Relaxed crystal structures

CuSn2O3 (I4/mmm), relaxed in r2SCAN+rVV10:
{"group": "I4/mmm", "cell": {"a": 3.609, "c": 23.347}, "sites": [["Cu", "4c", 0, 0.5, 0], ["Sn", "4e", 0, 0, 0.0903], ["Sn", "4e", 0, 0, 0.3038], ["O", "4d", 0, 0.5, 0.25], ["O", "8g", 0, 0.5, 0.1414]]}

CuSn2O3 (P-1), relaxed in r2SCAN+rVV10:
{"group": "P-1", "cell": {"a": 5.691, "b": 4.729, "c": 35.304, "alpha": 90.97, "beta": 89.1, "gamma": 89.74}, "sites": [["Sn", "2i", 0.8399, 0.0043, 0.0377], ["Sn", "2i", 0.3399, 0.5043, 0.0377], ["Sn", "2i", 0.5196, 0.0128, 0.1131], ["Sn", "2i", 0.0198, 0.5129, 0.1132], ["Sn", "2i", 0.1996, 0.0216, 0.1886], ["Sn", "2i", 0.6993, 0.5211, 0.1885], ["Sn", "2i", 0.8784, 0.0296, 0.2639], ["Sn", "2i", 0.3799, 0.5313, 0.2642], ["Sn", "2i", 0.5488, 0.0436, 0.3409], ["Sn", "2i", 0.0423, 0.5269, 0.3396], ["O", "2i", 0.0479, 0.3121, 0.0609], ["O", "2i", 0.5475, 0.2015, 0.061], ["O", "2i", 0.6321, 0.6962, 0.0146], ["O", "2i", 0.1323, 0.8071, 0.0145], ["O", "2i", 0.7279, 0.3203, 0.1363], ["O", "2i", 0.2278, 0.2108, 0.1365], ["O", "2i", 0.3119, 0.7048, 0.0901], ["O", "2i", 0.8122, 0.8157, 0.09], ["O", "2i", 0.4093, 0.3272, 0.2121], ["O", "2i", 0.9078, 0.22, 0.2119], ["O", "2i", 0.9914, 0.7137, 0.1655], ["O", "2i", 0.4917, 0.8238, 0.1654], ["O", "2i", 0.0936, 0.3297, 0.2869], ["O", "2i", 0.5942, 0.2371, 0.2882], ["O", "2i", 0.6703, 0.7241, 0.241], ["O", "2i", 0.1702, 0.8304, 0.2409], ["O", "2i", 0.3434, 0.7289, 0.3172], ["O", "2i", 0.8456, 0.8444, 0.317], ["Cu", "2i", -0.0067, 0.3199, 0.4077], ["Cu", "2i", 0.5192, 0.3282, 0.4082], ["Cu", "2i", 0.7504, 0.7951, 0.4119], ["Sn", "2i", 0.2487, 0.8231, 0.4137], ["Sn", "2i", 0.7558, 0.1527, 0.4708], ["Cu", "2i", 0.2586, 0.2165, 0.4681], ["Cu", "2i", -0.0163, 0.6431, 0.4706], ["Cu", "2i", 0.5135, 0.6565, 0.471]]}

CuSn2O3 (Pm), relaxed in r2SCAN+rVV10:
{"group": "Pm", "cell": {"a": 4.852, "b": 3.204, "c": 61.982, "beta": 89.18}, "sites": [["Sn", "1a", 0, 0, 0], ["Sn", "1b", 0.4932, 0.5, 0.0376], ["Sn", "1a", -0.0136, 0, 0.0753], ["Sn", "1b", 0.4796, 0.5, 0.1129], ["Sn", "1a", -0.0273, 0, 0.1506], ["Sn", "1b", 0.4659, 0.5, 0.1882], ["Sn", "1a", -0.041, 0, 0.2259], ["Sn", "1b", 0.4522, 0.5, 0.2635], ["Sn", "1a", -0.0546, 0, 0.3011], ["Sn", "1b", 0.4443, 0.5, 0.34], ["Sn", "1b", 0.5068, 0.5, 0.9624], ["Sn", "1a", 0.0136, 0, 0.9247], ["Sn", "1b", 0.5204, 0.5, 0.8871], ["Sn", "1a", 0.0273, 0, 0.8494], ["Sn", "1b", 0.5341, 0.5, 0.8118], ["Sn", "1a", 0.0409, 0, 0.7742], ["Sn", "1b", 0.5478, 0.5, 0.7365], ["Sn", "1a", 0.0549, 0, 0.6989], ["Sn", "1b", 0.5639, 0.5, 0.6602], ["O", "1b", 0.8083, 0.5, 0.015], ["O", "1a", 0.3067, 0, 0.0227], ["O", "1a", 0.6793, 0, 0.0527], ["O", "1b", 0.1784, 0.5, 0.0603], ["O", "1b", 0.7949, 0.5, 0.0904], ["O", "1a", 0.2927, 0, 0.098], ["O", "1a", 0.6654, 0, 0.1281], ["O", "1b", 0.1652, 0.5, 0.1357], ["O", "1b", 0.7816, 0.5, 0.1657], ["O", "1a", 0.2786, 0, 0.1734], ["O", "1a", 0.6513, 0, 0.2034], ["O", "1b", 0.152, 0.5, 0.2111], ["O", "1b", 0.7685, 0.5, 0.2412], ["O", "1a", 0.2644, 0, 0.2488], ["O", "1a", 0.6366, 0, 0.2789], ["O", "1b", 0.139, 0.5, 0.2865], ["O", "1b", 0.7524, 0.5, 0.3167], ["O", "1a", 0.2401, 0, 0.325], ["O", "1b", 0.1918, 0.5, 0.985], ["O", "1a", 0.6932, 0, 0.9774], ["O", "1a", 0.3206, 0, 0.9473], ["O", "1b", 0.8217, 0.5, 0.9397], ["O", "1b", 0.2051, 0.5, 0.9096], ["O", "1a", 0.7071, 0, 0.902], ["O", "1a", 0.3345, 0, 0.872], ["O", "1b", 0.8351, 0.5, 0.8644], ["O", "1b", 0.2185, 0.5, 0.8343], ["O", "1a", 0.7209, 0, 0.8267], ["O", "1a", 0.3485, 0, 0.7966], ["O", "1b", 0.8486, 0.5, 0.789], ["O", "1b", 0.2317, 0.5, 0.759], ["O", "1a", 0.7348, 0, 0.7514], ["O", "1a", 0.3627, 0, 0.7213], ["O", "1b", 0.8608, 0.5, 0.7137], ["O", "1b", 0.2453, 0.5, 0.6834], ["O", "1a", 0.7575, 0, 0.6753], ["Cu", "1a", 0.1215, 0, 0.3714], ["Cu", "1a", 0.622, 0, 0.371], ["Cu", "1b", -0.1332, 0.5, 0.394], ["Cu", "1b", 0.3648, 0.5, 0.3947], ["Cu", "1a", 0.1112, 0, 0.4173], ["Cu", "1a", 0.6121, 0, 0.4169], ["Cu", "1b", 0.857, 0.5, 0.44], ["Cu", "1b", 0.3571, 0.5, 0.4401], ["Cu", "1a", 0.1031, 0, 0.4629], ["Cu", "1a", 0.6023, 0, 0.4627], ["Cu", "1b", 0.8429, 0.5, 0.4857], ["Cu", "1b", 0.3539, 0.5, 0.4862], ["Sn", "1a", 0.0874, 0, 0.5139], ["Sn", "1b", 0.5845, 0.5, 0.5357], ["Sn", "1a", 0.0822, 0, 0.5663], ["Sn", "1b", 0.5772, 0.5, 0.5939], ["Sn", "1a", 0.0761, 0, 0.6178]]}

CuSn2O3 (P21/c), relaxed in r2SCAN+rVV10:
{"group": "P2_1/c", "cell": {"a": 37.116, "b": 4.884, "c": 5.61, "beta": 88.98}, "sites": [["Sn", "4e", 0.0354, 0.0015, 0.8349], ["Sn", "4e", 0.1071, 0.0017, 0.4923], ["Sn", "4e", 0.1841, -0.0017, 0.0082], ["Sn", "4e", 0.2559, -0.0018, 0.6658], ["Sn", "4e", 0.3268, 0.0013, 0.3367], ["Sn", "4e", 0.399, -0.0008, 0], ["O", "4e", 0.0568, 0.3078, 0.0395], ["O", "4e", 0.0146, 0.6875, 0.6355], ["O", "4e", 0.0862, 0.6755, 0.3069], ["O", "4e", 0.2053, 0.3213, 0.1958], ["O", "4e", 0.2341, 0.696, 0.4584], ["O", "4e", 0.2773, 0.3074, 0.8688], ["O", "4e", 0.3053, 0.6928, 0.1331], ["O", "4e", 0.3494, 0.3006, 0.5462], ["O", "4e", 0.376, 0.6914, 0.8026], ["Cu", "4e", 0.4525, 0.2525, 0.2561], ["Cu", "4e", 0.4565, 0.7517, 0.2556], ["Cu", "2b", 0.5, 0, 0], ["Cu", "2d", 0.5, 0, 0.5]]}

CuSn2O3 (P-1), relaxed in r2SCAN+rVV10:
{"group": "P-1", "cell": {"a": 6.036, "b": 6.043, "c": 6.095, "alpha": 76.06, "beta": 74.75, "gamma": 60.53}, "sites": [["Cu", "2i", 0.2579, 0.2527, 0.0021], ["Sn", "1a", 0, 0, 0], ["Sn", "1g", 0, 0.5, 0.5], ["Sn", "2i", 0.3334, 0.8228, 0.5102], ["O", "2i", 0.1929, 0.7024, 0.3068], ["O", "2i", 0.2249, 0.192, 0.3116], ["O", "2i", 0.2971, 0.3247, 0.6923]]}

CuSn2O3 (P21/c), relaxed in r2SCAN+rVV10:
{"group": "P2_1/c", "cell": {"a": 36.11, "b": 4.844, "c": 5.627, "beta": 88.57}, "sites": [["Sn", "4e", 0.0366, -0.0001, 0.8352], ["Sn", "4e", 0.1098, 0.0001, 0.5057], ["Sn", "4e", 0.183, -0.0007, 0.1763], ["Sn", "4e", 0.2561, 0.002, 0.8457], ["Sn", "4e", 0.3306, -0.0035, 0.5069], ["Sn", "4e", 0.4003, -0.0094, 0.0187], ["O", "4e", 0.0586, 0.3112, 0.0359], ["O", "4e", 0.0146, 0.6887, 0.6346], ["O", "4e", 0.1319, 0.3109, 0.7066], ["O", "4e", 0.0878, 0.6888, 0.305], ["O", "4e", 0.2052, 0.3085, 0.3786], ["O", "4e", 0.1609, 0.6894, 0.9753], ["O", "4e", 0.2791, 0.3037, 0.0529], ["O", "4e", 0.2342, 0.6907, 0.6443], ["O", "4e", 0.3075, 0.6834, 0.314], ["Cu", "4e", 0.4527, 0.2501, 0.2583], ["Cu", "4e", 0.4541, 0.7497, 0.2579], ["Cu", "2b", 0.5, 0, 0], ["Cu", "2d", 0.5, 0, 0.5]]}

CuSn2O3 (P21/m), relaxed in r2SCAN+rVV10:
{"group": "P2_1/m", "cell": {"a": 4.852, "b": 3.22, "c": 64.856, "beta": 88.37}, "sites": [["Sn", "2e", 0.2388, 0.25, 0.02], ["Sn", "2e", 0.7294, 0.75, 0.0567], ["Sn", "2e", 0.2153, 0.25, 0.0925], ["Sn", "2e", 0.7016, 0.75, 0.1284], ["Sn", "2e", 0.1884, 0.25, 0.1642], ["Sn", "2e", 0.6694, 0.75, 0.201], ["Sn", "2e", 0.1547, 0.25, 0.2403], ["Sn", "2e", 0.6457, 0.75, 0.277], ["Sn", "2e", 0.132, 0.25, 0.3128], ["Sn", "2e", 0.6183, 0.75, 0.3486], ["Sn", "2e", 0.1081, 0.25, 0.3855], ["Sn", "2e", 0.6477, 0.75, 0.4184], ["O", "2e", 0.0496, 0.75, 0.0352], ["O", "2e", 0.5536, 0.25, 0.0415], ["O", "2e", 0.9093, 0.25, 0.0713], ["O", "2e", 0.4064, 0.75, 0.0779], ["O", "2e", 0.0239, 0.75, 0.1071], ["O", "2e", 0.5212, 0.25, 0.1139], ["O", "2e", 0.8818, 0.25, 0.143], ["O", "2e", 0.3799, 0.75, 0.1497], ["O", "2e", 0.0009, 0.75, 0.1793], ["O", "2e", 0.4922, 0.25, 0.1857], ["O", "2e", 0.9666, 0.75, 0.2556], ["O", "2e", 0.4704, 0.25, 0.2618], ["O", "2e", 0.8254, 0.25, 0.2916], ["O", "2e", 0.3224, 0.75, 0.2982], ["O", "2e", 0.9417, 0.75, 0.3275], ["O", "2e", 0.4384, 0.25, 0.3341], ["O", "2e", 0.7934, 0.25, 0.3638], ["O", "2e", 0.2953, 0.75, 0.3701], ["Cu", "2e", 0.8978, 0.25, 0.4458], ["Cu", "2e", 0.3913, 0.25, 0.4455], ["Cu", "2e", 0.1375, 0.75, 0.4672], ["Cu", "2e", 0.636, 0.75, 0.4676], ["Cu", "2e", 0.8798, 0.25, 0.4891], ["Cu", "2e", 0.3784, 0.25, 0.4893]]}

CuSn2O3 (P21/c), relaxed in r2SCAN+rVV10:
{"group": "P2_1/c", "cell": {"a": 33.174, "b": 3.206, "c": 9.329, "beta": 98.25}, "sites": [["Cu", "4e", 0.0113, 0.0039, 0.1578], ["Cu", "4e", 0.0367, 0.5082, 0.9807], ["Cu", "4e", 0.0918, 0.0181, 0.0829], ["Sn", "4e", 0.0729, 0.5137, 0.2932], ["Sn", "4e", 0.1644, 0.2333, 0.0639], ["Sn", "4e", 0.239, 0.7437, 0.8525], ["Sn", "4e", 0.3122, 0.2498, 0.1399], ["Sn", "4e", 0.3852, 0.7498, 0.9271], ["Sn", "4e", 0.4582, 0.25, 0.2136], ["O", "4e", 0.1914, 0.7318, 0.9732], ["O", "4e", 0.2108, 0.244, 0.7374], ["O", "4e", 0.2659, 0.2443, 0.9678], ["O", "4e", 0.2842, 0.7493, 0.7254], ["O", "4e", 0.3395, 0.7494, 0.0534], ["O", "4e", 0.3574, 0.2498, 0.8135], ["O", "4e", 0.4127, 0.2498, 0.0418], ["O", "4e", 0.4309, 0.75, 0.3026], ["O", "4e", 0.4885, 0.75, 0.1349]]}

CuSn2O3 (P21), no spin, relaxed in r2SCAN+rVV10:
{"group": "P2_1", "cell": {"a": 4.804, "b": 4.704, "c": 42.479, "beta": 91.6}, "sites": [["Sn", "2a", 0.7547, 0.3045, 0.0188], ["Sn", "2a", 0.264, 0.8045, 0.0564], ["Sn", "2a", 0.7733, 0.3045, 0.0941], ["Sn", "2a", 0.2826, 0.8045, 0.1316], ["Sn", "2a", 0.7918, 0.3045, 0.1694], ["Sn", "2a", 0.3013, 0.8048, 0.2067], ["Sn", "2a", 0.8108, 0.305, 0.2448], ["Sn", "2a", 0.3182, 0.8026, 0.2816], ["Sn", "2a", 0.8234, 0.3003, 0.3209], ["Sn", "2a", 0.3987, 0.8659, 0.3568], ["Sn", "2a", 0.1701, 0.4803, 0.4022], ["Sn", "2a", 0.7598, 1.0354, 0.4883], ["O", "2a", 0.0635, 0.002, 0.0188], ["O", "2a", 0.4458, 0.6071, 0.0188], ["O", "2a", 0.9552, 0.5019, 0.0565], ["O", "2a", 0.5728, 0.1071, 0.0565], ["O", "2a", 0.082, 0.0019, 0.0941], ["O", "2a", 0.4646, 0.6071, 0.0941], ["O", "2a", 0.974, 0.5017, 0.1318], ["O", "2a", 0.5912, 0.1073, 0.1317], ["O", "2a", 0.1002, 0.0017, 0.1693], ["O", "2a", 0.4836, 0.6075, 0.1693], ["O", "2a", 0.9934, 0.501, 0.2071], ["O", "2a", 0.6094, 0.1081, 0.2071], ["O", "2a", 0.1167, -0.0003, 0.2445], ["O", "2a", 0.5027, 0.6079, 0.2444], ["O", "2a", 1.0127, 0.4962, 0.2831], ["O", "2a", 0.6262, 0.1109, 0.2824], ["O", "2a", 0.1441, -0.0031, 0.3199], ["O", "2a", 0.5267, 0.6237, 0.3194], ["Cu", "2a", 0.7579, 0.1998, 0.3801], ["Cu", "2a", 0.6763, 0.7077, 0.4087], ["Cu", "2a", 0.0444, 0.0049, 0.4326], ["Cu", "2a", 0.5542, 0.1947, 0.4335], ["Cu", "2a", 0.4158, 0.6904, 0.457], ["Cu", "2a", 0.9225, 0.5209, 0.4593]]}
